Relaxed surfaces of BiAgP2S6 (P21)

Miller indices refer to the conventional cell with roughly a = 9.2 Å, b = 7.2 Å, c = 6.4 Å, beta = 91.5°. A slab's termination, or an adsorbate's site, needn't be the most stable one. Unless it was free, the lattice is the bulk crystal's, which may come from another functional.

A (100) slab with CO added as an adsorbate (2 Ag, 2 Bi, 1 C, 1 O, 4 P and 12 S atoms), relaxed in r2SCAN+rVV10 with the first 11 atoms held:
22
Lattice="6.4266 0 0 0 7.0394 0 0 0 23.8694" pbc="T T F"
S 3.036 6.891 5.944
Ag 5.326 6.263 6.778
S 0.744 4.786 7.442
P 2.172 6.174 7.575
S 5.967 1.512 8.018
P 1.257 0.804 8.809
S 2.697 2.262 8.856
S 3.617 5.565 8.953
Bi 4.501 0.929 10.438
S 0.881 0.029 10.681
S 5.546 3.549 10.688
Bi 1.931 4.432 10.944
S 2.79 2.038 12.435
S 3.737 5.775 12.525
P 5.166 4.309 12.562
S 0.468 4.992 13.365
S 5.758 1.291 13.818
P 4.274 2.622 13.764
Ag 0.969 2.954 14.986
S 3.476 3.321 15.437
C 0.124 2.83 16.985
O 6.236 2.256 17.905

A (100) slab (2 Ag, 2 Bi, 4 P and 12 S atoms), relaxed in r2SCAN+rVV10 with the first 11 atoms held:
20
Lattice="6.4266 0 0 0 7.0394 0 0 0 23.8694" pbc="T T F"
S 3.036 6.891 5.944
Ag 5.326 6.263 6.778
S 0.744 4.786 7.442
P 2.172 6.174 7.575
S 5.967 1.512 8.018
P 1.257 0.804 8.809
S 2.697 2.262 8.856
S 3.617 5.565 8.953
Bi 4.501 0.929 10.438
S 0.881 0.029 10.681
S 5.546 3.549 10.688
Bi 1.93 4.448 10.938
S 2.817 2.042 12.429
S 3.733 5.779 12.521
P 5.172 4.321 12.562
S 0.463 5.031 13.35
P 4.265 2.654 13.802
S 5.693 1.269 13.943
Ag 1.115 2.747 14.596
S 3.405 3.38 15.433

A (100) slab (2 Ag, 2 Bi, 4 P and 12 S atoms), relaxed in HSE06+D4 with the first 11 atoms held:
20
Lattice="6.4266 0 0 0 7.0394 0 0 0 23.8694" pbc="T T F"
S 3.036 6.891 5.944
Ag 5.326 6.263 6.778
S 0.744 4.786 7.442
P 2.172 6.174 7.575
S 5.967 1.512 8.018
P 1.257 0.804 8.809
S 2.697 2.262 8.856
S 3.617 5.565 8.953
Bi 4.501 0.929 10.438
S 0.881 0.029 10.681
S 5.546 3.549 10.688
Bi 1.898 4.471 10.893
S 2.79 2.075 12.338
P 5.143 4.331 12.529
S 3.701 5.776 12.473
S 0.434 5.031 13.31
P 4.227 2.658 13.71
S 5.645 1.26 13.775
Ag 1.079 2.701 14.53
S 3.382 3.336 15.36

A (100) slab with CO added as an adsorbate (2 Ag, 2 Bi, 1 C, 1 O, 4 P and 12 S atoms), relaxed in HSE06+D4 with the first 11 atoms held:
22
Lattice="6.4266 0 0 0 7.0394 0 0 0 23.8694" pbc="T T F"
S 3.036 6.891 5.944
Ag 5.326 6.263 6.778
S 0.744 4.786 7.442
P 2.172 6.174 7.575
S 5.967 1.512 8.018
P 1.257 0.804 8.809
S 2.697 2.262 8.856
S 3.617 5.565 8.953
Bi 4.501 0.929 10.438
S 0.881 0.029 10.681
S 5.546 3.549 10.688
Bi 1.903 4.458 10.897
S 2.766 2.067 12.349
P 5.14 4.314 12.531
S 3.705 5.765 12.482
S 0.439 4.995 13.329
S 5.711 1.269 13.654
P 4.247 2.616 13.672
Ag 0.971 2.891 14.851
S 3.473 3.262 15.372
C 0.055 2.757 16.895
O 6.148 2.324 17.874
